Relaxed point defects in CdGa4As4Se (R3m)

Each is one defect in a periodic cell, named by the atoms that it adds and removes. Nearby atoms may have rearranged, and its site needn't be the most stable one. Unless it was free, the lattice is the bulk crystal's, which may come from another functional.

One Ga vacancy (As28Cd7Ga27Se7, charge -2, atomic moments summing to 0.6 μB), loosely relaxed in r2SCAN+rVV10:
69
Lattice="-8.0503 -6.9718 0 2.0126 -10.4577 0 0 -2.3239 16.7557" pbc="T T T"
As -6.051 -17.427 2.554
As -4.039 -13.938 2.563
As -6.048 -10.451 2.552
As -2.023 -10.453 2.557
As -4.035 -6.969 2.555
As -0.009 -6.962 2.569
As -2.029 -3.48 2.564
Ga -6.038 -15.113 3.379
Ga -4.028 -11.62 3.37
Ga 0 -11.62 3.378
Ga -6.039 -8.135 3.366
Ga -2.01 -8.134 3.373
Ga -4.03 -4.656 3.373
Ga 0.001 -4.64 3.372
As -6.054 -15.121 5.825
As -4.034 -11.616 5.823
As -0.005 -11.604 5.825
As -6.054 -8.126 5.81
As -2.018 -8.13 5.824
As -4.041 -4.647 5.828
As -0.002 -4.635 5.826
Ga -6.037 -12.8 6.625
Ga -2.003 -12.784 6.629
Ga -4.034 -9.287 6.628
Ga -2.009 -5.807 6.622
Ga -4.028 -16.277 6.697
Ga -0.015 -9.292 6.722
Ga 0.002 -2.317 6.689
As -4.205 -16.394 9.13
As -6.061 -12.795 9.071
As -2.026 -12.788 9.076
As 0.208 -9.447 9.141
As -4.02 -9.275 9.075
As -1.989 -5.784 9.068
As 0.028 -2.113 9.116
Ga -4.042 -14.024 9.832
Ga -6.088 -10.424 9.818
Ga -1.947 -10.398 9.805
Ga -0.017 -7.088 9.813
Ga -4.08 -6.904 9.814
Ga -1.939 -3.422 9.824
As -6.026 -17.432 12.003
As -4.047 -13.954 12.308
As -1.992 -10.467 12.29
As -6.032 -10.439 12.298
As -4.029 -6.972 12.298
As 0.02 -6.989 12.296
As -2.001 -3.463 12.302
Ga -6.03 -15.236 13.045
Ga -1.999 -15.104 13.049
Ga -4.011 -11.621 13.046
Ga 0.115 -11.559 13.037
Ga -6.121 -8.074 13.037
Ga -2 -8.143 13.048
Ga 0.017 -4.659 13.043
Se -6.038 -15.102 15.5
Se -2.015 -15.106 15.499
Se -4.024 -11.617 15.494
Se -0.001 -11.611 15.496
Se -6.033 -8.132 15.496
Se -2.004 -8.13 15.499
Se -0.005 -4.642 15.494
Cd -6.037 -19.74 16.727
Cd -4.035 -16.275 16.736
Cd -6.04 -12.777 16.724
Cd -2.008 -12.783 16.729
Cd -4.017 -9.291 16.727
Cd 0.013 -9.3 16.74
Cd -2.013 -5.81 16.736

One interstitial Se atom (As28Cd7Ga28Se8, charge -2), relaxed in r2SCAN+rVV10:
71
Lattice="-8.0503 -6.9718 0 2.0126 -10.4577 0 0 -2.3239 16.7557" pbc="T T T"
Cd -4.147 -13.858 0.028
Cd -6.047 -10.485 0.008
Cd -1.888 -3.408 0.044
Cd -4.069 -7.144 0.067
Se -4.021 -4.662 0.787
As -6.023 -17.345 2.586
As -6.05 -10.456 2.585
As -1.983 -10.529 2.589
As -0.134 -6.971 2.581
As -4.221 -13.842 2.712
As -4.07 -7.168 2.741
As -1.858 -3.391 2.732
Ga -4.036 -4.657 3.189
Ga -6.158 -15.041 3.417
Ga -4.046 -11.568 3.415
Ga 0.092 -11.572 3.429
Ga -6.104 -8.178 3.438
Ga -2.046 -8.246 3.432
Ga 0.044 -4.665 3.42
As -4.05 -4.651 5.734
As -6.091 -15.126 5.866
As -4.035 -11.59 5.858
As -0.013 -11.594 5.875
As -6.09 -8.152 5.879
As -2.015 -8.152 5.879
As -0.001 -4.671 5.864
Ga -4.026 -16.264 6.587
Ga -6.028 -12.799 6.606
Ga -2.017 -12.814 6.582
Ga -4.037 -9.29 6.648
Ga -2.043 -5.808 6.592
Ga -0.027 -2.345 6.644
Ga -0.016 -9.305 6.696
As -4.042 -16.279 9.041
As -6.04 -12.789 9.036
As -2.025 -12.813 9.037
As -2.03 -5.816 9.046
As -4.037 -9.296 9.087
As -0.033 -9.306 9.113
As -0.012 -2.331 9.077
Ga -6.049 -17.433 9.845
Ga -4.039 -13.965 9.829
Ga -6.036 -10.486 9.833
Ga -2.03 -10.51 9.848
Ga 0.006 -6.966 9.828
Ga -2.005 -3.499 9.841
Ga -4.031 -6.975 9.867
As -6.07 -17.437 12.276
As -4.049 -13.956 12.264
As -6.055 -10.498 12.264
As -2.027 -10.518 12.277
As -4.029 -6.984 12.29
As 0.012 -6.975 12.257
As -1.999 -3.495 12.276
Ga -2.007 -15.08 13.027
Ga -6.076 -8.177 13.01
Ga -1.967 -8.19 12.999
Ga -6.036 -15.125 13.061
Ga -4.037 -11.649 13.069
Ga 0.002 -11.65 13.098
Ga 0.002 -4.677 13.075
Se -2.025 -8.15 15.337
Se -6.068 -8.146 15.349
Se -2.012 -15.047 15.364
Se -6.124 -15.112 15.48
Se -4.028 -11.684 15.489
Se -0.001 -11.617 15.518
Se 0.039 -4.603 15.492
Cd -5.971 -19.678 16.743
Cd -0.145 -9.267 16.738
Cd -1.991 -12.845 16.751

One interstitial Se atom (As28Cd7Ga28Se8, charge -1, atomic moments summing to 0.6 μB), relaxed in r2SCAN+rVV10:
71
Lattice="-8.0503 -6.9718 0 2.0126 -10.4577 0 0 -2.3239 16.7557" pbc="T T T"
Cd -6.036 -10.375 0.006
Cd -0.168 -6.984 0.019
Cd -4.116 -6.908 0.023
Cd -1.917 -3.371 0.051
Se -4.247 -4.322 0.933
As -1.939 -10.575 2.544
As -6.005 -17.459 2.558
As -5.977 -10.501 2.575
As -0.088 -7.025 2.597
As -4.01 -7.151 2.654
As -1.788 -3.524 2.717
As -4.19 -13.958 2.803
Ga -3.934 -4.747 3.329
Ga -6.17 -15.188 3.401
Ga 0.1 -11.677 3.388
Ga -3.972 -11.623 3.379
Ga -2.023 -8.288 3.406
Ga -6.031 -8.206 3.402
Ga 0.145 -4.726 3.44
As -4.018 -11.641 5.834
As 0.012 -11.634 5.841
As -6.047 -8.175 5.844
As -4.015 -4.681 5.816
As -6.071 -15.164 5.852
As -2.01 -8.186 5.852
As 0.037 -4.705 5.873
Ga -4.015 -16.302 6.595
Ga -6.005 -12.841 6.616
Ga -1.994 -12.819 6.596
Ga -4.018 -9.336 6.636
Ga -1.996 -5.853 6.605
Ga 0.01 -2.368 6.616
Ga -0.009 -9.338 6.671
As -4.037 -16.282 9.05
As -6.044 -12.803 9.05
As -2.022 -12.802 9.051
As -4.035 -9.309 9.078
As -0.033 -9.311 9.101
As -2.022 -5.825 9.053
As 0.002 -2.325 9.055
Ga -6.049 -17.433 9.843
Ga -4.036 -13.962 9.833
Ga -6.035 -10.489 9.832
Ga -1.993 -3.494 9.818
Ga -2.028 -10.495 9.87
Ga -4.028 -6.987 9.857
Ga -0.003 -6.979 9.85
As -6.074 -17.421 12.282
As -4.058 -13.931 12.271
As -6.055 -10.485 12.269
As -2.039 -10.47 12.316
As -4.048 -6.963 12.287
As -0.024 -6.969 12.292
As -1.997 -3.467 12.254
Ga -6.047 -15.106 13.049
Ga -2.006 -15.052 12.985
Ga -6.078 -8.163 13.003
Ga -4.041 -11.63 13.091
Ga -0.007 -11.625 13.089
Ga -2.025 -8.143 13.075
Ga -0.008 -4.654 13.069
Se -2.046 -15.044 15.318
Se -6.128 -8.085 15.358
Se -6.263 -14.999 15.471
Se -4.032 -11.559 15.511
Se -0.04 -11.604 15.51
Se -2.059 -8.063 15.465
Se 0.009 -4.568 15.488
Cd -4.314 -16.107 16.641
Cd -6.023 -19.666 16.729
Cd -2.046 -12.848 16.707

One interstitial As atom (As29Cd7Ga28Se7, charge +1), loosely relaxed in r2SCAN+rVV10:
71
Lattice="-8.0503 -6.9718 0 2.0126 -10.4577 0 0 -2.3239 16.7557" pbc="T T T"
Cd -2.134 -3.578 0.06
As -4.68 -4.881 1.655
As -4.398 -13.798 2.401
As -4.13 -7.211 2.425
As -5.998 -17.36 2.497
As -5.896 -10.478 2.556
As -1.946 -10.422 2.559
As -0.088 -6.934 2.565
As -1.56 -3.299 2.578
Ga -6.182 -15.119 3.369
Ga -3.883 -11.598 3.402
Ga 0.108 -11.477 3.394
Ga -6.128 -8.195 3.384
Ga -2.019 -8.088 3.421
Ga 0.236 -4.672 3.438
Ga -3.383 -4.442 3.558
As -6.051 -15.098 5.805
As -3.993 -11.636 5.84
As 0.042 -11.598 5.831
As -6.034 -8.161 5.813
As -2.02 -8.134 5.854
As 0.039 -4.664 5.862
As -3.989 -4.643 5.861
Ga -4.039 -16.296 6.55
Ga -5.998 -12.799 6.646
Ga -1.955 -12.756 6.635
Ga -4.01 -9.318 6.634
Ga 0.012 -9.294 6.639
Ga 0.023 -2.342 6.638
Ga -1.964 -5.828 6.656
As -4.021 -16.275 9.007
As -6.034 -12.795 9.082
As -2.007 -12.784 9.076
As -4.036 -9.306 9.077
As -0.012 -9.293 9.074
As -2.022 -5.811 9.083
As -0.005 -2.336 9.075
Ga -6.031 -17.436 9.818
Ga -4.009 -13.976 9.832
Ga -4.03 -6.983 9.848
Ga -0.004 -6.974 9.849
Ga -6.038 -10.478 9.861
Ga -2.009 -10.465 9.863
Ga -2.006 -3.496 9.87
As -6.061 -17.446 12.267
As -4.038 -13.985 12.278
As -6.061 -10.489 12.308
As -2.031 -10.471 12.314
As -4.052 -6.983 12.298
As -0.04 -6.973 12.286
As -2.025 -3.5 12.32
Ga -6.074 -15.123 13.003
Ga -4.035 -11.669 13.02
Ga -6.064 -8.164 13.038
Ga -2.012 -15.128 13.087
Ga -0.006 -11.636 13.067
Ga -2.032 -8.151 13.075
Ga -0.009 -4.673 13.101
Se -6.318 -15.042 15.399
Se -4.091 -11.845 15.428
Se -6.057 -8.081 15.434
Se -2.052 -15.119 15.516
Se -0.022 -11.631 15.489
Se -2.118 -8.171 15.499
Se -0.13 -4.665 15.522
Cd -4.279 -16.074 16.497
Cd -4.104 -9.538 16.528
Cd -2.001 -12.794 16.737
Cd -0.133 -9.352 16.749
Cd -8.024 -9.282 16.659
Cd -6.174 -12.774 16.751

One interstitial As atom (As29Cd7Ga28Se7, charge +3), relaxed in r2SCAN+rVV10:
71
Lattice="-8.0503 -6.9718 0 2.0126 -10.4577 0 0 -2.3239 16.7557" pbc="T T T"
As -6.109 -5.783 1.669
As -4.004 -13.887 2.536
As -6.075 -10.486 2.522
As -2.039 -10.483 2.5
As -3.981 -6.992 2.527
As -0.045 -6.931 2.506
As -1.959 -3.486 2.51
As 1.943 -10.472 2.566
Ga -6.145 -15.027 3.441
Ga -6.022 -8.232 3.438
Ga -1.877 -8.226 3.438
Ga 0.001 -4.652 3.421
Ga -3.892 -4.629 3.429
Ga -0.18 -11.718 3.465
Ga -4.054 -11.443 3.473
As -2.024 -8.132 5.846
As -0.007 -4.65 5.839
As -4.029 -4.646 5.849
As -6.038 -15.094 5.858
As -4.03 -11.629 5.869
As 0.008 -11.612 5.861
As -6.045 -8.124 5.854
Ga -4.016 -16.265 6.631
Ga -1.996 -12.79 6.643
Ga -4.024 -9.298 6.64
Ga 0.003 -9.29 6.64
Ga -2.002 -5.811 6.639
Ga 0.016 -2.345 6.636
Ga -6.048 -12.772 6.654
As -4.026 -16.263 9.067
As -6.042 -12.782 9.085
As -2.012 -12.787 9.074
As -4.028 -9.296 9.076
As 0.005 -9.295 9.075
As -2.021 -5.811 9.075
As 0.007 -2.324 9.071
Ga -6.022 -17.439 9.842
Ga -2 -10.466 9.837
Ga -4.025 -6.978 9.844
Ga 0.004 -6.976 9.846
Ga -1.997 -3.491 9.841
Ga -4.018 -13.948 9.85
Ga -6.027 -10.463 9.852
As -6.038 -17.426 12.299
As -4.023 -13.941 12.298
As -6.037 -10.462 12.308
As -2.008 -10.459 12.286
As -4.018 -6.973 12.302
As 0 -6.97 12.289
As -2.008 -3.487 12.288
Ga -6.028 -15.103 13.033
Ga -1.999 -15.108 13.026
Ga -4.005 -11.625 13.032
Ga 0.01 -11.632 13.031
Ga -6.027 -8.138 13.004
Ga -1.992 -8.147 13.03
Ga 0.006 -4.657 13.037
Se -6.074 -15.08 15.465
Se -1.943 -15.086 15.456
Se -4.043 -11.66 15.465
Se -0.049 -11.58 15.466
Se -6.059 -8.118 15.506
Se -1.984 -8.111 15.46
Se 0.009 -4.689 15.469
Cd -4.006 -16.113 16.584
Cd 1.88 -12.85 16.597
Cd -3.934 -9.348 16.586
Cd -6.037 -12.78 16.702
Cd -2.026 -12.784 16.666
Cd 0.003 -9.287 16.686
Cd -2.001 -5.823 16.693

One interstitial As atom (As29Cd7Ga28Se7, charge -1), relaxed in r2SCAN+rVV10:
71
Lattice="-8.0503 -6.9718 0 2.0126 -10.4577 0 0 -2.3239 16.7557" pbc="T T T"
Cd -2.172 -10.39 0.041
Cd -0.043 -6.783 0.003
Cd -4.291 -6.887 0.159
Cd -6.244 -9.974 0.278
As -6.651 -7.509 1.624
As 1.279 -10.097 2.154
As -3.866 -14.165 2.537
As -2.108 -10.564 2.616
As 0.123 -6.889 2.58
As -1.942 -3.517 2.553
As -5.883 -10.716 2.737
As -3.642 -7.11 2.68
Ga -5.968 -15.09 3.316
Ga -0.086 -11.7 3.345
Ga -1.702 -8.263 3.4
Ga -3.848 -4.797 3.374
Ga 0.038 -4.631 3.436
Ga -3.953 -11.911 3.45
Ga -5.569 -8.408 3.496
As -6.003 -15.152 5.788
As 0.036 -11.656 5.806
As -1.94 -8.183 5.846
As -3.97 -4.675 5.829
As -3.977 -11.697 5.884
As -6.007 -8.157 5.853
As 0.022 -4.683 5.878
Ga -3.974 -16.28 6.601
Ga -6 -12.845 6.636
Ga -3.974 -9.341 6.592
Ga 0.059 -9.346 6.627
Ga -1.972 -5.862 6.643
Ga 0.031 -2.361 6.63
Ga -1.949 -12.825 6.655
As -4.036 -9.29 9.042
As -4.022 -16.26 9.063
As -6.049 -12.8 9.089
As -2.022 -12.786 9.098
As -0.003 -9.312 9.068
As -2.007 -5.817 9.088
As -0.006 -2.31 9.087
Ga -2.035 -10.448 9.841
Ga -6.033 -17.411 9.873
Ga -4.026 -13.953 9.895
Ga -6.032 -10.468 9.855
Ga -4.015 -6.971 9.86
Ga 0.001 -7.003 9.879
Ga -2.015 -3.487 9.865
As -6.093 -17.386 12.318
As -0.056 -13.918 12.303
As -6.084 -10.444 12.3
As -2.102 -10.427 12.276
As -0.049 -6.999 12.326
As -4.051 -6.943 12.305
As -4.083 -13.925 12.353
Ga -0.079 -11.576 13.014
Ga -6.073 -8.098 13.023
Ga -0.055 -4.663 13.016
Ga -2.053 -15.084 13.115
Ga -4.076 -11.603 13.141
Ga -2.066 -8.132 13.143
Ga -6.078 -15.085 13.2
Se -0.33 -11.376 15.39
Se -6.139 -7.993 15.395
Se -0.161 -4.62 15.397
Se -2.093 -15.032 15.533
Se -4.163 -11.518 15.545
Se -6.117 -14.8 15.604
Se -2.205 -8.131 15.557
Cd 1.714 -12.617 16.247
Cd -4.18 -16.167 16.73
Cd -2.097 -5.799 16.727

One interstitial As atom (As29Cd7Ga28Se7, charge -3), relaxed in r2SCAN+rVV10:
71
Lattice="-8.0503 -6.9718 0 2.0126 -10.4577 0 0 -2.3239 16.7557" pbc="T T T"
Cd -4.015 -13.975 0.04
Cd 1.909 -10.449 0.029
As -1.999 -10.491 2.469
As -6.016 -10.436 2.497
As -4.037 -6.981 2.546
As -0.008 -6.97 2.543
As -2.017 -3.524 2.532
As -6.067 -17.436 2.591
As -4.041 -13.961 2.594
Ga -0.01 -11.676 3.343
Ga -3.999 -11.614 3.307
Ga -2.008 -8.182 3.285
Ga 0.049 -4.643 3.3
Ga -6.059 -15.117 3.398
Ga -6.039 -8.141 3.364
Ga -4.02 -4.669 3.367
As -3.987 -11.509 5.739
As -2.019 -8.235 5.702
As 0.141 -4.613 5.709
As -6.196 -15.079 5.833
As -0.016 -11.748 5.775
As -6.089 -8.079 5.808
As -4.274 -4.547 5.791
Ga -4.203 -16.213 6.623
Ga -5.914 -12.711 6.567
Ga -2.094 -12.727 6.625
Ga -0.086 -9.466 6.569
Ga -4.061 -9.217 6.598
Ga 0.021 -2.361 6.597
Ga -1.19 -6.277 6.861
As -3.076 -5.249 7.849
Ga -0.08 -6.93 8.888
As -5.973 -12.752 9.018
As -0.065 -9.381 9.017
As -4.074 -9.231 9.049
As -0.057 -2.381 9.039
As -4.155 -16.308 9.095
As -2.05 -12.725 9.094
Ga -3.947 -6.871 9.71
Ga -2.059 -3.666 9.664
Ga -6.062 -10.448 9.84
Ga -6.14 -17.48 9.88
Ga -4.032 -13.97 9.852
Ga -2.091 -10.418 9.863
As -1.693 -6.022 10.402
As -4.045 -13.962 12.32
As -0.027 -13.873 12.275
As -6.098 -10.465 12.311
As -2.059 -10.393 12.325
As -4.145 -6.997 12.293
As 0.022 -6.997 12.296
As -6.112 -17.441 12.351
Ga -1.989 -15.124 13.022
Ga -4.047 -11.619 13.018
Ga -0.066 -11.623 13.128
Ga -6.099 -8.146 13.12
Ga -2.028 -8.046 13.071
Ga -0.064 -4.701 13.069
Ga -6.068 -15.099 13.153
Se -2.047 -15.146 15.476
Se -4.042 -11.592 15.463
Se -2.07 -8.135 15.522
Se -0.039 -4.609 15.525
Se -5.988 -15.112 15.588
Se -0.059 -11.551 15.561
Se -6.132 -8.157 15.559
Cd -2.058 -12.831 16.658
Cd -6.049 -12.74 16.683
Cd -4.08 -9.288 16.731
Cd -0.015 -9.216 16.741
Cd -2.037 -5.813 16.715

One interstitial As atom (As29Cd7Ga28Se7, charge +2, atomic moments summing to 0.6 μB), loosely relaxed in r2SCAN+rVV10:
71
Lattice="-8.0503 -6.9718 0 2.0126 -10.4577 0 0 -2.3239 16.7557" pbc="T T T"
As -6.174 -5.751 1.852
As -3.971 -13.805 2.543
As -2.053 -10.492 2.497
As -6.096 -10.444 2.519
As -0.021 -6.935 2.501
As -1.965 -3.499 2.5
As 1.867 -10.501 2.613
As -3.947 -7.005 2.554
Ga -6.123 -15.013 3.44
Ga -6.038 -8.19 3.438
Ga -1.882 -8.211 3.391
Ga -3.901 -4.629 3.418
Ga 0.002 -4.646 3.394
Ga -0.217 -11.734 3.452
Ga -4.085 -11.427 3.454
As -2.014 -8.137 5.818
As -0.003 -4.654 5.82
As -4.023 -4.644 5.841
As -6.035 -15.097 5.854
As -4.032 -11.62 5.859
As -0.006 -11.619 5.853
As -6.043 -8.127 5.856
Ga -4.009 -16.266 6.624
Ga -6.042 -12.777 6.641
Ga -2.005 -12.792 6.643
Ga -4.013 -9.295 6.634
Ga -0.001 -9.294 6.627
Ga -1.997 -5.819 6.617
Ga 0.009 -2.346 6.62
As -4.022 -16.265 9.062
As -6.041 -12.789 9.072
As -2.017 -12.79 9.078
As -4.019 -9.296 9.069
As 0.001 -9.297 9.065
As -2.006 -5.811 9.055
As 0.002 -2.326 9.059
Ga -6.028 -17.437 9.834
Ga -6.025 -10.47 9.83
Ga -1.997 -10.469 9.847
Ga -4.008 -6.972 9.831
Ga -1.997 -3.494 9.842
Ga -4.02 -13.954 9.857
Ga 0.008 -6.98 9.854
As -6.033 -17.434 12.281
As -4.019 -13.946 12.306
As -6.03 -10.467 12.275
As -2.004 -10.463 12.296
As -4.009 -6.976 12.276
As 0.008 -6.974 12.303
As -2.003 -3.49 12.293
Ga -6.019 -15.119 13.047
Ga -1.992 -15.121 13.033
Ga -4.009 -11.625 13.045
Ga 0.02 -11.631 13.046
Ga -6.016 -8.146 13
Ga -1.994 -8.147 13.045
Ga 0.021 -4.652 13.047
Se -6.056 -8.137 15.415
Se -6.059 -15.091 15.477
Se -1.976 -15.106 15.46
Se -4.028 -11.621 15.476
Se -0.022 -11.607 15.48
Se -2.007 -8.121 15.474
Se 0.02 -4.659 15.478
Cd -4.017 -16.215 16.609
Cd -4.002 -9.299 16.647
Cd -6.019 -12.781 16.691
Cd -2.023 -12.796 16.661
Cd 1.951 -12.811 16.66
Cd -0.006 -9.294 16.675
Cd -1.991 -5.809 16.675

One interstitial As atom (As29Cd7Ga28Se7, charge -2, atomic moments summing to 0.6 μB), relaxed in r2SCAN+rVV10:
71
Lattice="-8.0503 -6.9718 0 2.0126 -10.4577 0 0 -2.3239 16.7557" pbc="T T T"
Cd -4.104 -13.93 0.038
Cd 1.923 -10.399 0.04
Cd -4.152 -6.956 0.016
As -5.996 -10.451 2.485
As -1.981 -10.498 2.453
As 0.019 -6.986 2.526
As -6.047 -17.44 2.595
As -4.007 -13.976 2.613
As -4.029 -6.992 2.578
As -2.004 -3.543 2.552
Ga 0.007 -11.685 3.321
Ga -3.974 -11.621 3.298
Ga -1.986 -8.194 3.265
Ga 0.072 -4.662 3.28
Ga -6.033 -15.125 3.398
Ga -6.029 -8.159 3.369
Ga -3.979 -4.698 3.432
As -3.934 -11.511 5.73
As -1.992 -8.246 5.685
As 0.182 -4.63 5.689
As -6.173 -15.089 5.831
As 0.012 -11.769 5.753
As -6.074 -8.103 5.815
As -4.264 -4.56 5.903
Ga -5.859 -12.714 6.531
Ga -0.065 -9.492 6.538
Ga -4.034 -9.222 6.594
Ga 0.036 -2.387 6.591
Ga -4.213 -16.253 6.655
Ga -2.052 -12.708 6.659
Ga -1.108 -6.316 6.836
As -2.97 -5.298 7.886
Ga 0.05 -6.991 8.818
As -5.898 -12.753 8.98
As -0.031 -9.424 8.985
As -4.048 -9.24 9.047
As -0.032 -2.418 9.032
As -4.126 -16.339 9.113
As -1.989 -12.731 9.118
Ga -3.884 -6.888 9.719
Ga -2.006 -3.706 9.711
Ga -6.123 -17.522 9.85
Ga -3.982 -13.979 9.811
Ga -6.039 -10.464 9.835
Ga -2.07 -10.415 9.861
As -1.489 -6.133 10.411
As -6.183 -17.423 12.307
As -4.103 -13.906 12.276
As -0.116 -13.85 12.282
As -6.161 -10.43 12.309
As -2.122 -10.36 12.323
As -4.196 -6.947 12.277
As -0.186 -6.883 12.445
Ga -6.133 -15.066 12.996
Ga -2.081 -15.089 13.048
Ga -4.114 -11.579 13.029
Ga -0.137 -11.585 13.107
Ga -6.159 -8.098 13.091
Ga -2.182 -8.06 13.169
Ga -0.143 -4.566 13.162
Se -6.058 -15.085 15.458
Se -2.097 -15.133 15.484
Se -4.069 -11.569 15.464
Se -0.063 -11.556 15.528
Se -6.142 -8.11 15.528
Se -2.119 -8.145 15.587
Se -0.075 -4.581 15.589
Cd -2.066 -12.803 16.644
Cd -6.057 -12.764 16.668
Cd -0.006 -9.227 16.721
Cd -2.095 -5.803 16.739

One interstitial Cd atom (As28Cd8Ga28Se7, charge +2), relaxed in r2SCAN+rVV10:
71
Lattice="-8.0503 -6.9718 0 2.0126 -10.4577 0 0 -2.3239 16.7557" pbc="T T T"
Cd -6.033 -5.807 1.427
As -6.082 -10.454 2.542
As -2.009 -10.449 2.509
As 0.006 -6.938 2.546
As -2.012 -3.513 2.539
As -6.101 -17.442 2.605
As -4.031 -13.877 2.609
As -3.981 -7.014 2.614
Ga -6.085 -15.069 3.444
Ga -0.101 -11.706 3.388
Ga -4.034 -11.475 3.384
Ga -6.04 -8.197 3.443
Ga -1.88 -8.194 3.392
Ga -3.97 -4.635 3.445
Ga -0.002 -4.649 3.399
As -4.033 -11.618 5.816
As -0.003 -11.607 5.819
As -2.025 -8.125 5.821
As -0.01 -4.639 5.829
As -6.048 -15.097 5.864
As -6.052 -8.131 5.862
As -4.03 -4.642 5.865
Ga -4.023 -16.268 6.637
Ga -6.041 -12.771 6.62
Ga -2.006 -12.774 6.619
Ga -4.021 -9.3 6.619
Ga -0.006 -9.295 6.626
Ga -1.999 -5.811 6.625
Ga -0.006 -2.33 6.63
As -4.028 -16.265 9.076
As -6.041 -12.78 9.063
As -2.015 -12.777 9.063
As -4.025 -9.297 9.064
As -0.009 -9.296 9.068
As -2.013 -5.81 9.066
As -0.004 -2.321 9.072
Ga -6.036 -17.431 9.842
Ga -4.018 -13.944 9.842
Ga -6.029 -10.466 9.839
Ga -2.006 -10.463 9.85
Ga -4.015 -6.977 9.837
Ga 0.008 -6.976 9.844
Ga -2.006 -3.491 9.84
As -6.046 -17.424 12.299
As -4.028 -13.939 12.297
As -6.042 -10.468 12.297
As -2.01 -10.46 12.301
As -4.011 -6.972 12.296
As 0 -6.971 12.297
As -2.015 -3.488 12.294
Ga -2.008 -15.109 13.042
Ga -4.01 -11.624 13.048
Ga 0.01 -11.634 13.047
Ga -6.025 -8.14 12.978
Ga -6.027 -15.104 13.053
Ga -1.992 -8.151 13.056
Ga 0 -4.657 13.053
Se -6.078 -15.077 15.481
Se -1.963 -15.091 15.471
Se -4.046 -11.676 15.476
Se -0.039 -11.575 15.475
Se -6.033 -8.13 15.466
Se -1.976 -8.115 15.484
Se -0.01 -4.687 15.481
Cd -4.024 -16.105 16.64
Cd 1.873 -12.851 16.638
Cd -3.883 -9.391 16.649
Cd -6.055 -12.776 16.731
Cd -2.01 -12.783 16.689
Cd 0.008 -9.289 16.734
Cd -2.016 -5.82 16.728

One interstitial Ga atom (As28Cd7Ga29Se7, charge +3), relaxed in r2SCAN+rVV10:
71
Lattice="-8.0503 -6.9718 0 2.0126 -10.4577 0 0 -2.3239 16.7557" pbc="T T T"
Ga -6.029 -5.786 1.511
As -6.076 -10.462 2.526
As -1.996 -10.443 2.472
As 0.01 -6.921 2.53
As -1.983 -3.506 2.521
As -6 -17.383 2.567
As -4.017 -13.964 2.565
As -4.043 -6.953 2.587
Ga -0.105 -11.705 3.378
Ga -4.02 -11.442 3.38
Ga -1.865 -8.192 3.377
Ga 0.008 -4.645 3.423
Ga -6.097 -15.045 3.465
Ga -6.023 -8.213 3.464
Ga -3.934 -4.609 3.47
As -4.016 -11.637 5.802
As 0.04 -11.585 5.8
As -2.028 -8.109 5.805
As 0.001 -4.635 5.845
As -6.031 -15.086 5.874
As -6.035 -8.126 5.871
As -4.015 -4.63 5.877
Ga -4.007 -16.261 6.647
Ga -6.032 -12.764 6.641
Ga -1.97 -12.757 6.61
Ga -4.007 -9.306 6.61
Ga 0.005 -9.277 6.623
Ga -1.99 -5.803 6.643
Ga 0.018 -2.327 6.643
As -4.009 -16.259 9.082
As -6.027 -12.769 9.08
As -1.988 -12.766 9.054
As -4.008 -9.3 9.056
As 0.01 -9.289 9.067
As -2.001 -5.811 9.081
As 0.014 -2.315 9.078
Ga -6.014 -17.429 9.845
Ga -3.995 -13.93 9.832
Ga -1.987 -10.458 9.847
Ga -4.005 -6.983 9.841
Ga -1.987 -3.487 9.839
Ga -6.01 -10.451 9.85
Ga 0.022 -6.973 9.854
As -6.025 -17.422 12.309
As -4.01 -13.931 12.29
As -6.027 -10.455 12.314
As -1.998 -10.455 12.297
As -4.001 -6.976 12.309
As 0.017 -6.964 12.307
As -2.002 -3.483 12.292
Ga -6.007 -15.099 13.043
Ga -1.994 -15.106 13.029
Ga -3.995 -11.619 13.041
Ga 0.022 -11.628 13.035
Ga -6.011 -8.135 13.004
Ga 0.012 -4.648 13.049
Ga -1.975 -8.149 13.051
Se -6.072 -15.074 15.477
Se -1.936 -15.086 15.463
Se -4.037 -11.667 15.476
Se -0.014 -11.564 15.469
Se -1.971 -8.116 15.485
Se 0.007 -4.678 15.483
Se -6.018 -8.103 15.567
Cd -4.004 -16.081 16.612
Cd -1.989 -12.772 16.649
Cd 1.907 -12.836 16.606
Cd -3.897 -9.377 16.629
Cd -6.041 -12.776 16.716
Cd 0.015 -9.283 16.721
Cd -1.997 -5.823 16.71
